Relaxed crystal structures

TaNiP2 (Pnma), relaxed in r2SCAN:
{"group": "Pnma", "cell": {"a": 5.4, "b": 3.328, "c": 12.147}, "sites": [["Ta", "4c", 0.0136, 0.25, 0.1702], ["Ni", "4c", 0.0206, 0.25, 0.414], ["P", "4c", 0.1398, 0.25, 0.6904], ["P", "4c", 0.1934, 0.25, 0.9642]]}

TaNbP2 (Imm2), relaxed in r2SCAN:
{"group": "Imm2", "cell": {"a": 3.337, "b": 3.327, "c": 11.42}, "sites": [["Ta", "2a", 0, 0, 0], ["Nb", "2b", 0, 0.5, 0.2498], ["P", "2a", 0, 0, 0.4173], ["P", "2b", 0, 0.5, 0.6664]]}

TaMoC2 (P63/mmc), relaxed in PBE:
{"group": "P6_3/mmc", "cell": {"a": 2.992, "c": 11.405}, "sites": [["Ta", "2a", 0, 0, 0], ["Mo", "2b", 0, 0, 0.25], ["C", "4f", "1/3", "2/3", 0.1295]]}
